Relaxed crystal structures

CsTlF3 (Fm-3m), relaxed in r2SCAN:
{"group": "Fm-3m", "cell": {"a": 9.575}, "sites": [["Cs", "8c", 0.25, 0.25, 0.25], ["Tl", "4a", 0, 0, 0], ["Tl", "4b", 0.5, 0.5, 0.5], ["F", "24e", 0.2269, 0, 0]]}

Cs3LaF6 (Fm-3m), relaxed in r2SCAN:
{"group": "Fm-3m", "cell": {"a": 10.23}, "sites": [["Cs", "8c", 0.25, 0.25, 0.25], ["La", "4a", 0, 0, 0], ["Cs", "4b", 0.5, 0.5, 0.5], ["F", "24e", 0.2258, 0, 0]]}

Cs2ThF6 (P-3m1), relaxed in r2SCAN:
{"group": "P-3m1", "cell": {"a": 6.747, "c": 4.911}, "sites": [["Cs", "2d", "1/3", "2/3", 0.7032], ["Th", "1a", 0, 0, 0], ["F", "6i", 0.1628, 0.8372, 0.2383]]}

Cs2SrF4 (I4/mmm), relaxed in r2SCAN:
{"group": "I4/mmm", "cell": {"a": 4.733, "c": 14.947}, "sites": [["Cs", "4e", 0, 0, 0.3519], ["Sr", "2a", 0, 0, 0], ["F", "4c", 0, 0.5, 0], ["F", "4e", 0, 0, 0.1605]]}

Cs3ZnF5 (P-43m), relaxed in r2SCAN:
{"group": "P-43m", "cell": {"a": 6.092}, "sites": [["Cs", "3c", 0, 0.5, 0.5], ["Zn", "1a", 0, 0, 0], ["F", "1b", 0.5, 0.5, 0.5], ["F", "4e", 0.1798, 0.1798, 0.1798]]}

Cs3SrF5 (Amm2), relaxed in r2SCAN:
{"group": "Amm2", "cell": {"a": 10.479, "b": 6.584, "c": 6.617}, "sites": [["Sr", "2a", 0, 0, 0], ["Cs", "4c", 0.219, 0, 0.5027], ["Cs", "2b", 0.5, 0, 0.0152], ["F", "4d", 0, 0.2484, 0.2515], ["F", "4c", 0.2293, 0, 0.9945], ["F", "2b", 0.5, 0, 0.4865]]}

Cs3SnF5 (Amm2), relaxed in r2SCAN:
{"group": "Amm2", "cell": {"a": 10.187, "b": 7.136, "c": 6.422}, "sites": [["Cs", "2a", 0, 0, 0], ["Cs", "4c", 0.2877, 0, 0.4945], ["Sn", "2b", 0.5, 0, 0.0154], ["F", "2a", 0, 0, 0.4822], ["F", "4c", 0.2782, 0, 0.9598], ["F", "4e", 0.5, 0.1915, 0.7737]]}

Cs3SnF5 (Pm), relaxed in r2SCAN:
{"group": "Pm", "cell": {"a": 4.686, "b": 6.125, "c": 8.134, "beta": 105.2}, "sites": [["Cs", "1a", 0, 0, 0], ["Cs", "1a", 0.4023, 0, 0.5146], ["Cs", "1b", 0.6866, 0.5, 0.2689], ["Sn", "1b", 0.2616, 0.5, 0.7658], ["F", "1a", 0.6064, 0, 0.214], ["F", "1b", 0.0823, 0.5, 0.9934], ["F", "1b", 0.2779, 0.5, 0.4948], ["F", "2c", 0.9632, 0.2558, 0.6768]]}

Cs3PbF5 (Pm), relaxed in r2SCAN:
{"group": "Pm", "cell": {"a": 4.182, "b": 6.293, "c": 8.667, "beta": 102.88}, "sites": [["Cs", "1a", 0, 0, 0], ["Cs", "1a", 0.3013, 0, 0.5015], ["Cs", "1b", 0.6424, 0.5, 0.2609], ["Pb", "1b", 0.2577, 0.5, 0.7625], ["F", "1a", 0.6241, 0, 0.2337], ["F", "1b", 0.041, 0.5, 0.0053], ["F", "1b", 0.2371, 0.5, 0.4948], ["F", "2c", 0.8903, 0.245, 0.6975]]}

Cs3BaF5 (P2/m), relaxed in r2SCAN:
{"group": "P2/m", "cell": {"a": 6.506, "b": 4.039, "c": 9.018, "beta": 92.77}, "sites": [["Ba", "1a", 0, 0, 0], ["Cs", "2m", 0.4885, 0, 0.2611], ["Cs", "1f", 0, 0.5, 0.5], ["F", "2n", 0.2488, 0.5, 0.0551], ["F", "2m", 0.9347, 0, 0.2743], ["F", "1h", 0.5, 0.5, 0.5]]}

Cs3GeF5 (Pm), relaxed in r2SCAN:
{"group": "Pm", "cell": {"a": 4.819, "b": 5.971, "c": 7.887, "beta": 104.91}, "sites": [["Cs", "1a", 0, 0, 0], ["Cs", "1a", 0.4138, 0, 0.5245], ["Cs", "1b", 0.6773, 0.5, 0.2608], ["Ge", "1b", 0.2238, 0.5, 0.7507], ["F", "1a", 0.5898, 0, 0.2059], ["F", "1b", 0.0788, 0.5, 0.9714], ["F", "1b", 0.2623, 0.5, 0.4842], ["F", "2c", 0.9643, 0.2709, 0.6687]]}

CsF (Fm-3m), relaxed in r2SCAN:
{"group": "Fm-3m", "cell": {"a": 6.011}, "sites": [["Cs", "4a", 0, 0, 0], ["F", "4b", 0.5, 0.5, 0.5]]}

Cs3SnF5 (I4cm), relaxed in r2SCAN:
{"group": "I4cm", "cell": {"a": 8.619, "c": 12.148}, "sites": [["Cs", "4a", 0, 0, 0.23], ["Cs", "8c", 0.7047, 0.2047, -0.0024], ["Sn", "4b", 0.5, 0, 0.258], ["F", "4a", 0, 0, 0.9796], ["F", "8c", 0.1085, 0.6085, 0.1313], ["F", "8c", 0.1784, 0.6784, 0.7408]]}

Cs3SnF5 (Cm), relaxed in r2SCAN:
{"group": "Im", "cell": {"a": 7.043, "b": 7.039, "c": 8.829, "beta": 92.11}, "sites": [["Sn", "2a", 0, 0, 0], ["Cs", "2a", 0.0095, 0, 0.5344], ["Cs", "2a", 0.5091, 0, 0.2712], ["Cs", "2a", 0.5038, 0, 0.7767], ["F", "2a", 0.0757, 0, 0.2259], ["F", "4b", 0.2255, 0.2192, 1.0111], ["F", "4b", 0.7965, 0.2149, 0.0831]]}
